Relaxed structures from a DFT study of interstitial H in SiC (P63mc); 4H polytype

They can include metastable forms, forms that only their symmetry keeps from distorting, and reference structures, such as a clean host or a free molecule. Many lattices were held, and may come from another functional.

A supercell with the defect (36 C, 1 H and 36 Si atoms, charge -1), relaxed in r2SCAN:
73
Lattice="9.228 0 0 4.614 7.9917 0 0 0 10.0714" pbc="T T T"
Si 9.224 5.325 0.006
Si 12.301 5.325 0.006
Si 10.763 7.99 0.006
C 3.076 -0.001 1.878
C 1.538 2.663 1.878
C 4.619 2.667 1.875
C 7.684 2.666 1.875
C 6.152 5.321 1.875
C 9.229 5.328 1.891
C 12.303 5.328 1.891
C 4.614 7.991 1.878
C 10.766 7.99 1.891
Si 3.084 1.781 2.509
Si 6.154 1.778 2.518
Si 9.224 1.781 2.509
Si 4.617 4.441 2.518
Si 7.692 4.441 2.518
Si 10.768 4.437 2.533
Si 6.155 7.099 2.509
Si 9.226 7.108 2.533
Si 12.311 7.108 2.533
C 3.116 1.802 4.377
C 6.158 1.783 4.411
C 9.2 1.801 4.377
C 4.621 4.445 4.411
C 7.695 4.445 4.411
C 10.772 4.429 4.42
C 6.158 7.07 4.377
C 9.22 7.118 4.42
C 12.324 7.118 4.42
Si 4.618 2.668 5.026
Si 7.692 2.668 5.026
Si 6.155 5.33 5.026
Si 9.236 5.334 5.031
Si 12.302 5.334 5.031
Si 10.769 7.989 5.031
Si 0.063 0.038 5.062
Si 3.019 0.038 5.062
Si 1.541 2.598 5.062
H 1.538 0.888 5.682
C 6.153 0.001 6.923
C 4.612 2.662 6.92
C 7.693 2.662 6.92
C 3.078 5.327 6.923
C 6.152 5.331 6.92
C 9.227 5.327 6.923
C 10.767 2.709 6.955
C 7.73 7.969 6.955
C 13.803 7.969 6.955
Si 1.536 0.886 7.464
Si 6.15 3.549 7.543
Si 4.618 0.88 7.557
Si 7.682 0.879 7.557
Si 3.072 3.558 7.557
Si 9.228 3.557 7.557
Si 4.604 6.211 7.557
Si 7.696 6.211 7.557
Si 10.764 6.213 7.55
C 1.532 0.883 9.422
C 6.146 3.547 9.435
C 10.76 6.21 9.449
C 4.612 0.885 9.451
C 7.679 0.885 9.451
C 3.074 3.549 9.451
C 9.217 3.549 9.451
C 4.608 6.206 9.451
C 7.684 6.206 9.451
Si 0.005 0.003 10.06
Si 3.064 0.003 10.06
Si 1.534 2.652 10.06
Si 4.614 2.664 10.066
Si 7.683 2.664 10.066
Si 6.149 5.321 10.066

A supercell with the defect (128 C, 1 H and 128 Si atoms, charge -1), relaxed in r2SCAN:
257
Lattice="12.304 0 0 6.152 10.6556 0 0 0 20.1428" pbc="T T T"
Si 3.075 -0.001 0.002
Si 6.15 -0.001 0.004
Si 9.228 -0.001 0.004
Si 1.537 2.663 0.002
Si 7.689 2.664 0
Si 3.075 5.326 0.004
Si 6.151 5.327 0
Si 9.226 5.327 0
Si 12.303 5.326 0.004
Si 4.613 7.991 0.004
Si 10.764 7.992 0.004
Si 13.841 7.991 0.004
Si 6.151 10.654 0.002
C 0 0 1.882
C 3.075 0 1.882
C 6.151 0 1.888
C 9.229 -0.001 1.888
C 1.538 2.663 1.882
C 4.619 2.667 1.874
C 7.69 2.664 1.885
C 10.76 2.667 1.874
C 3.075 5.327 1.888
C 6.152 5.327 1.885
C 9.227 5.327 1.885
C 12.305 5.326 1.888
C 4.614 7.993 1.888
C 7.69 7.985 1.874
C 10.765 7.993 1.888
C 13.842 7.991 1.888
Si 3.084 1.78 2.513
Si 6.152 1.777 2.519
Si 9.229 1.777 2.519
Si 12.297 1.78 2.513
Si 4.615 4.44 2.519
Si 7.691 4.44 2.519
Si 10.766 4.439 2.519
Si 13.843 4.434 2.533
Si 6.153 7.104 2.519
Si 9.228 7.105 2.519
Si 12.304 7.104 2.523
Si 15.381 7.104 2.523
Si 7.69 9.76 2.513
Si 10.762 9.772 2.533
Si 13.842 9.769 2.523
Si 16.923 9.771 2.533
C 3.114 1.798 4.38
C 6.159 1.779 4.411
C 9.225 1.779 4.411
C 12.269 1.798 4.379
C 4.619 4.445 4.411
C 7.692 4.442 4.412
C 10.765 4.444 4.411
C 13.845 4.422 4.419
C 6.153 7.101 4.411
C 9.231 7.102 4.411
C 12.304 7.104 4.414
C 15.383 7.104 4.414
C 7.691 9.727 4.379
C 10.753 9.78 4.419
C 13.844 9.77 4.414
C 16.934 9.778 4.42
Si 4.619 2.667 5.03
Si 7.691 2.662 5.035
Si 10.763 2.666 5.029
Si 6.151 5.33 5.035
Si 9.231 5.33 5.034
Si 12.313 5.319 5.034
Si 15.374 5.32 5.034
Si 7.691 7.989 5.029
Si 10.763 8.004 5.034
Si 13.843 7.992 5.034
Si 16.922 8.003 5.034
Si 12.294 10.654 5.034
Si 15.391 10.654 5.034
Si 0.062 0.036 5.064
Si 3.014 0.037 5.065
Si 1.539 2.592 5.065
H 1.539 0.889 5.684
C 6.158 0.001 6.925
C 9.222 0.001 6.924
C 4.614 2.664 6.924
C 7.69 2.665 6.924
C 10.767 2.663 6.924
C 3.08 5.332 6.924
C 6.153 5.328 6.924
C 9.228 5.328 6.924
C 12.3 5.332 6.924
C 4.612 7.986 6.924
C 7.69 7.993 6.924
C 10.768 7.987 6.924
C 13.842 7.992 6.924
C 13.843 2.713 6.959
C 9.271 10.633 6.958
C 18.416 10.633 6.956
Si 1.538 0.888 7.466
Si 7.689 0.886 7.55
Si 4.612 6.216 7.55
Si 10.767 6.216 7.549
Si 4.621 0.883 7.56
Si 10.758 0.882 7.559
Si 9.229 3.55 7.551
Si 3.075 3.56 7.56
Si 6.15 3.551 7.551
Si 12.305 3.559 7.559
Si 7.689 6.218 7.551
Si 13.841 6.214 7.55
Si 6.143 8.876 7.559
Si 9.235 8.876 7.559
Si 12.302 8.88 7.55
Si 15.38 8.88 7.55
C 1.536 0.886 9.426
C 7.688 0.886 9.448
C 6.151 3.551 9.449
C 9.225 3.551 9.449
C 4.612 6.214 9.448
C 7.688 6.213 9.449
C 10.764 6.214 9.448
C 13.84 6.213 9.448
C 12.301 8.878 9.448
C 15.378 8.878 9.448
C 4.616 0.89 9.455
C 10.76 0.889 9.455
C 3.079 3.552 9.455
C 12.297 3.552 9.455
C 6.151 8.873 9.455
C 9.225 8.873 9.455
Si 0.008 0.004 10.057
Si 3.066 0.005 10.057
Si 6.15 0 10.07
Si 9.228 0 10.07
Si 1.537 2.652 10.057
Si 4.614 2.664 10.072
Si 7.689 2.663 10.068
Si 10.764 2.664 10.072
Si 3.076 5.326 10.07
Si 6.151 5.327 10.068
Si 9.227 5.327 10.068
Si 12.302 5.326 10.07
Si 4.614 7.991 10.07
Si 7.689 7.99 10.072
Si 10.764 7.991 10.07
Si 13.841 7.991 10.068
C 0 0 11.956
C 3.076 0 11.956
C 6.153 -0.001 11.961
C 9.227 -0.001 11.961
C 1.538 2.664 11.955
C 4.615 2.664 11.962
C 7.69 2.664 11.959
C 10.765 2.664 11.962
C 3.076 5.329 11.961
C 6.152 5.328 11.959
C 9.228 5.328 11.959
C 12.304 5.329 11.961
C 4.613 7.991 11.961
C 7.69 7.99 11.962
C 10.767 7.991 11.961
C 13.842 7.991 11.959
Si 3.075 1.776 12.585
Si 6.153 1.776 12.589
Si 9.229 1.776 12.589
Si 12.306 1.776 12.585
Si 4.614 4.441 12.589
Si 7.691 4.44 12.587
Si 10.767 4.44 12.588
Si 13.843 4.438 12.586
Si 6.152 7.105 12.588
Si 9.229 7.105 12.588
Si 12.305 7.104 12.589
Si 15.38 7.105 12.589
Si 7.691 9.77 12.585
Si 10.765 9.769 12.586
Si 13.843 9.768 12.589
Si 16.92 9.769 12.586
C 3.078 1.778 14.482
C 6.154 1.777 14.483
C 9.23 1.777 14.483
C 12.306 1.778 14.482
C 4.616 4.442 14.483
C 7.692 4.442 14.483
C 10.768 4.442 14.483
C 13.844 4.441 14.482
C 6.154 7.106 14.483
C 9.23 7.105 14.483
C 12.306 7.106 14.484
C 15.381 7.106 14.484
C 7.692 9.77 14.482
C 10.768 9.769 14.482
C 13.844 9.769 14.484
C 16.92 9.769 14.482
Si 0.001 0.001 15.105
Si 3.077 0.001 15.105
Si 6.153 0 15.106
Si 9.229 0 15.106
Si 1.539 2.664 15.105
Si 4.614 2.664 15.105
Si 7.691 2.664 15.106
Si 10.768 2.664 15.105
Si 3.076 5.329 15.106
Si 6.153 5.329 15.106
Si 9.229 5.329 15.106
Si 12.305 5.329 15.106
Si 4.615 7.993 15.106
Si 7.691 7.993 15.105
Si 10.767 7.993 15.106
Si 13.843 7.993 15.108
C 0 0 16.992
C 3.076 0 16.992
C 6.152 0 16.993
C 9.228 0 16.993
C 1.538 2.664 16.992
C 4.614 2.664 16.992
C 7.69 2.663 16.992
C 10.766 2.664 16.992
C 3.076 5.328 16.993
C 6.152 5.328 16.992
C 9.229 5.328 16.992
C 12.304 5.328 16.993
C 4.614 7.992 16.993
C 7.69 7.992 16.992
C 10.767 7.992 16.993
C 13.842 7.992 16.995
Si 1.537 0.887 17.625
Si 4.613 0.887 17.625
Si 7.689 0.887 17.626
Si 10.765 0.887 17.625
Si 3.075 3.551 17.625
Si 6.152 3.552 17.623
Si 9.227 3.552 17.623
Si 12.304 3.551 17.625
Si 4.613 6.215 17.626
Si 7.689 6.214 17.623
Si 10.766 6.215 17.626
Si 13.841 6.215 17.627
Si 6.151 8.879 17.625
Si 9.228 8.879 17.625
Si 12.303 8.879 17.627
Si 15.379 8.879 17.627
C 1.536 0.886 19.515
C 4.612 0.886 19.516
C 7.688 0.886 19.518
C 10.763 0.886 19.515
C 3.074 3.551 19.516
C 6.152 3.551 19.513
C 9.224 3.551 19.513
C 12.302 3.551 19.516
C 4.612 6.214 19.518
C 7.688 6.212 19.513
C 10.764 6.214 19.518
C 13.84 6.214 19.519
C 6.15 8.877 19.515
C 9.226 8.877 19.516
C 12.302 8.878 19.519
C 15.378 8.878 19.519
Si 4.616 2.664 20.139
Si 10.762 2.665 20.139
Si 7.689 7.988 20.139

A supercell with the defect (36 C, 1 H and 36 Si atoms, charge -1), relaxed in HSE06 with r2SCAN's correction to the forces for the k-mesh:
73
Lattice="9.2062 0 0 4.6031 7.9728 0 0 0 10.0483" pbc="T T T"
Si 9.202 5.313 0.006
Si 12.272 5.313 0.006
Si 10.737 7.971 0.006
C 3.069 -0.001 1.874
C 1.534 2.657 1.874
C 4.609 2.66 1.871
C 7.666 2.66 1.871
C 6.137 5.308 1.871
C 9.207 5.315 1.888
C 12.273 5.315 1.888
C 4.603 7.972 1.874
C 10.74 7.97 1.888
Si 3.077 1.777 2.502
Si 6.14 1.774 2.513
Si 9.203 1.777 2.502
Si 4.606 4.431 2.513
Si 7.674 4.431 2.512
Si 10.743 4.426 2.528
Si 6.14 7.082 2.502
Si 9.204 7.091 2.528
Si 12.282 7.091 2.528
C 3.109 1.797 4.366
C 6.143 1.779 4.401
C 9.178 1.797 4.367
C 4.61 4.435 4.401
C 7.677 4.435 4.401
C 10.747 4.418 4.41
C 6.144 7.054 4.366
C 9.198 7.101 4.41
C 12.295 7.101 4.41
Si 0.062 0.037 5.049
Si 3.013 0.037 5.049
Si 1.537 2.593 5.049
Si 4.607 2.662 5.015
Si 7.673 2.662 5.015
Si 6.14 5.317 5.015
Si 9.214 5.321 5.019
Si 12.273 5.321 5.019
Si 10.743 7.97 5.019
H 1.534 0.886 5.664
C 6.138 0.001 6.907
C 4.602 2.656 6.905
C 7.675 2.656 6.905
C 10.741 2.701 6.939
C 3.071 5.314 6.907
C 6.138 5.318 6.905
C 9.206 5.314 6.908
C 7.711 7.951 6.939
C 13.771 7.951 6.939
Si 1.532 0.883 7.45
Si 4.607 0.878 7.54
Si 7.664 0.878 7.54
Si 3.065 3.549 7.54
Si 6.135 3.541 7.526
Si 9.206 3.549 7.54
Si 4.593 6.196 7.54
Si 7.678 6.196 7.54
Si 10.739 6.199 7.533
C 1.528 0.881 9.399
C 4.601 0.883 9.43
C 7.661 0.883 9.429
C 3.066 3.541 9.429
C 6.131 3.538 9.413
C 9.195 3.54 9.429
C 4.597 6.191 9.429
C 7.666 6.191 9.429
C 10.734 6.196 9.428
Si 0.005 0.003 10.036
Si 3.057 0.003 10.036
Si 1.531 2.646 10.036
Si 4.603 2.658 10.043
Si 7.664 2.657 10.043
Si 6.134 5.309 10.043

A supercell with the defect (36 C, 1 H and 36 Si atoms, charge -1), relaxed in PBEsol with r2SCAN's correction to the forces for the k-mesh:
73
Lattice="9.2371 0 0 4.6185 7.9995 0 0 0 10.0796" pbc="T T T"
Si 9.233 5.33 0.006
Si 12.313 5.33 0.006
Si 10.773 7.998 0.006
C 1.539 2.666 1.88
C 4.624 2.669 1.877
C 7.692 2.669 1.877
C 6.158 5.325 1.877
C 9.239 5.333 1.893
C 12.315 5.333 1.893
C 4.618 7.998 1.88
C 7.698 7.999 1.88
C 10.777 7.997 1.893
Si 3.087 1.783 2.51
Si 6.16 1.78 2.52
Si 9.234 1.782 2.51
Si 4.622 4.446 2.52
Si 7.7 4.445 2.52
Si 10.779 4.441 2.535
Si 6.161 7.105 2.51
Si 9.236 7.115 2.535
Si 12.323 7.115 2.535
C 3.119 1.803 4.381
C 6.165 1.785 4.415
C 9.21 1.802 4.381
C 10.783 4.433 4.424
C 4.626 4.45 4.415
C 7.704 4.45 4.415
C 6.165 7.079 4.381
C 9.229 7.126 4.424
C 12.337 7.125 4.424
Si 4.623 2.671 5.031
Si 7.7 2.671 5.032
Si 6.161 5.335 5.032
Si 9.245 5.34 5.035
Si 12.314 5.34 5.035
Si 10.78 7.997 5.035
Si 0.059 0.036 5.064
Si 3.027 0.036 5.064
Si 1.543 2.606 5.064
H 1.54 0.888 5.685
C 6.159 0.001 6.928
C 4.617 2.665 6.926
C 7.701 2.665 6.927
C 3.081 5.332 6.928
C 6.158 5.335 6.926
C 9.236 5.332 6.928
C 10.778 2.71 6.96
C 7.736 7.977 6.96
C 13.818 7.978 6.96
Si 1.538 0.886 7.478
Si 6.156 3.553 7.549
Si 4.623 0.881 7.563
Si 7.689 0.881 7.564
Si 3.075 3.561 7.563
Si 9.237 3.561 7.563
Si 4.609 6.217 7.564
Si 7.703 6.217 7.563
Si 10.775 6.219 7.556
C 1.532 0.883 9.429
C 6.151 3.55 9.442
C 4.615 0.886 9.459
C 7.686 0.886 9.459
C 3.076 3.553 9.459
C 9.226 3.552 9.459
C 4.612 6.212 9.459
C 7.691 6.212 9.459
C 10.77 6.217 9.456
Si 0.004 0.002 10.068
Si 3.067 0.003 10.068
Si 1.535 2.655 10.068
Si 4.619 2.667 10.075
Si 7.689 2.666 10.075
Si 6.154 5.326 10.075
